Relaxed structures: P-6m2 MoC(10-10) on Fm-3m TbTe(100)

9 cells of MoC(10-10) on 4 of TbTe(100), with [1-210] along [011]; the film is strained by +2.7% and −0.4% in the plane and −0.8% along its normal. The learned potential PET-MAD placed the film on the substrate, for up to three pairs of terminations. DFT then relaxed up to 6 Å on each side of the interface, with the rest of the substrate held and the rest of the film rigid, and the same atoms of each slab alone.

The interface (45 C, 45 Mo, 16 Tb and 16 Te atoms), relaxed in r2SCAN+rVV10:
122
Lattice="8.6907 0 0 0 8.6907 0 0 0 38.4" pbc="T T F"
Te 0.015 4.304 7.448
Te 4.361 4.304 7.448
Te 0.015 8.649 7.448
Te 4.361 8.649 7.448
Tb 2.187 2.132 8.076
Tb 6.533 2.132 8.076
Tb 2.187 6.477 8.076
Tb 6.533 6.477 8.076
Tb 0.017 4.301 10.557
Tb 4.362 4.301 10.557
Tb 0.017 8.646 10.557
Tb 4.362 8.646 10.557
Te 2.19 2.13 11.014
Te 6.536 2.13 11.014
Te 2.19 6.476 11.014
Te 6.536 6.476 11.014
Te 0.022 4.304 13.855
Te 4.368 4.319 13.859
Te 4.367 8.647 13.86
Te 0.022 8.661 13.854
Tb 2.197 2.139 14.072
Tb 6.538 2.138 14.072
Tb 2.187 6.483 14.079
Tb 6.55 6.484 14.079
Te 2.316 2.15 17.063
Te 6.436 2.15 17.064
Te 2.079 6.495 17.085
Te 6.675 6.495 17.084
Tb 4.378 4.543 18.13
Tb 4.378 8.45 18.132
Tb 0.033 0.203 18.213
Tb 0.033 4.104 18.211
C 4.38 6.504 20.023
C 1.463 0.662 20.205
C 7.298 0.662 20.206
C 1.463 3.656 20.205
C 7.297 3.656 20.205
C 4.38 0.715 20.267
C 4.38 3.602 20.268
C 1.444 6.505 20.475
C 7.317 6.505 20.474
Mo 0.035 2.159 20.94
Mo 2.924 2.159 20.925
Mo 5.837 2.159 20.925
Mo 2.919 5.055 20.958
Mo 5.841 5.055 20.957
Mo 2.919 7.955 20.958
Mo 5.841 7.955 20.957
Mo 0.035 5.085 21.062
Mo 0.035 7.924 21.063
C 2.933 0.721 22.623
C 5.828 0.721 22.623
C 2.933 3.598 22.623
C 5.828 3.598 22.623
C 2.94 6.505 22.639
C 5.821 6.505 22.638
C 0.035 0.728 22.657
C 0.035 3.591 22.656
C 0.035 6.505 22.742
Mo 4.381 2.16 23.449
Mo 1.487 2.16 23.459
Mo 7.274 2.16 23.459
Mo 1.493 5.051 23.484
Mo 4.381 5.053 23.462
Mo 7.268 5.051 23.484
Mo 1.493 7.959 23.484
Mo 4.381 7.958 23.462
Mo 7.268 7.959 23.484
C 1.485 0.71 25.141
C 4.382 0.71 25.141
C 7.279 0.71 25.141
C 1.485 3.607 25.141
C 4.382 3.607 25.141
C 7.279 3.607 25.141
C 1.485 6.504 25.141
C 4.382 6.504 25.141
C 7.279 6.504 25.141
Mo 0.034 2.161 25.973
Mo 2.931 2.161 25.973
Mo 5.828 2.161 25.973
Mo 0.034 5.058 25.973
Mo 2.931 5.058 25.973
Mo 5.828 5.058 25.973
Mo 0.034 7.955 25.973
Mo 2.931 7.955 25.973
Mo 5.828 7.955 25.973
C 0.035 0.711 27.642
C 2.932 0.711 27.642
C 5.828 0.711 27.642
C 0.035 3.608 27.642
C 2.932 3.608 27.642
C 5.828 3.608 27.642
C 0.035 6.505 27.642
C 2.932 6.505 27.642
C 5.828 6.505 27.642
Mo 1.484 2.163 28.476
Mo 4.38 2.163 28.476
Mo 7.277 2.163 28.476
Mo 1.484 5.06 28.476
Mo 4.38 5.06 28.476
Mo 7.277 5.06 28.476
Mo 1.484 7.957 28.476
Mo 4.38 7.957 28.476
Mo 7.277 7.957 28.476
C 1.484 0.709 30.216
C 4.381 0.709 30.216
C 7.278 0.709 30.216
C 1.484 3.606 30.216
C 4.381 3.606 30.216
C 7.278 3.606 30.216
C 1.484 6.503 30.216
C 4.381 6.503 30.216
C 7.278 6.503 30.216
Mo 0.034 2.161 30.881
Mo 2.931 2.161 30.881
Mo 5.828 2.161 30.881
Mo 0.034 5.058 30.881
Mo 2.931 5.058 30.881
Mo 5.828 5.058 30.881
Mo 0.034 7.955 30.881
Mo 2.931 7.955 30.881
Mo 5.828 7.955 30.881

The strained slab of P-6m2 MoC(10-10) alone (45 C and 45 Mo atoms), relaxed in r2SCAN+rVV10:
90
Lattice="8.6907 0 0 0 8.6907 0 0 0 24" pbc="T T F"
C 1.489 0.721 6.743
C 4.386 0.721 6.743
C 7.283 0.721 6.743
C 1.489 3.618 6.743
C 4.386 3.618 6.743
C 7.283 3.618 6.743
C 1.489 6.514 6.743
C 4.386 6.514 6.743
C 7.283 6.514 6.743
Mo 0.04 2.169 7.303
Mo 2.937 2.169 7.303
Mo 5.834 2.169 7.303
Mo 0.04 5.066 7.303
Mo 2.937 5.066 7.303
Mo 5.834 5.066 7.303
Mo 0.04 7.963 7.303
Mo 2.937 7.963 7.303
Mo 5.834 7.963 7.303
C 0.041 0.72 9.009
C 2.937 0.72 9.009
C 5.834 0.72 9.009
C 0.041 3.617 9.009
C 2.937 3.617 9.009
C 5.834 3.617 9.009
C 0.041 6.514 9.009
C 2.937 6.514 9.009
C 5.834 6.514 9.009
Mo 1.489 2.169 9.813
Mo 4.386 2.169 9.813
Mo 7.283 2.169 9.813
Mo 1.489 5.066 9.813
Mo 4.386 5.066 9.813
Mo 7.283 5.066 9.813
Mo 1.489 7.963 9.813
Mo 4.386 7.963 9.813
Mo 7.283 7.963 9.813
C 1.49 0.72 11.481
C 4.387 0.72 11.481
C 7.284 0.72 11.481
C 1.49 3.616 11.481
C 4.387 3.616 11.481
C 7.284 3.616 11.481
C 1.49 6.513 11.481
C 4.387 6.513 11.481
C 7.284 6.513 11.481
Mo 0.039 2.17 12.313
Mo 2.936 2.17 12.313
Mo 5.833 2.17 12.313
Mo 0.039 5.067 12.313
Mo 2.936 5.067 12.313
Mo 5.833 5.067 12.313
Mo 0.039 7.964 12.313
Mo 2.936 7.964 12.313
Mo 5.833 7.964 12.313
C 0.04 0.72 13.982
C 2.937 0.72 13.982
C 5.834 0.72 13.982
C 0.04 3.617 13.982
C 2.937 3.617 13.982
C 5.834 3.617 13.982
C 0.04 6.514 13.982
C 2.937 6.514 13.982
C 5.834 6.514 13.982
Mo 1.489 2.172 14.815
Mo 4.386 2.172 14.815
Mo 7.282 2.172 14.815
Mo 1.489 5.069 14.815
Mo 4.386 5.069 14.815
Mo 7.282 5.069 14.815
Mo 1.489 7.966 14.815
Mo 4.386 7.966 14.815
Mo 7.282 7.966 14.815
C 1.489 0.718 16.556
C 4.386 0.718 16.556
C 7.283 0.718 16.556
C 1.489 3.615 16.556
C 4.386 3.615 16.556
C 7.283 3.615 16.556
C 1.489 6.512 16.556
C 4.386 6.512 16.556
C 7.283 6.512 16.556
Mo 0.039 2.17 17.221
Mo 2.936 2.17 17.221
Mo 5.833 2.17 17.221
Mo 0.039 5.067 17.221
Mo 2.936 5.067 17.221
Mo 5.833 5.067 17.221
Mo 0.039 7.964 17.221
Mo 2.936 7.964 17.221
Mo 5.833 7.964 17.221
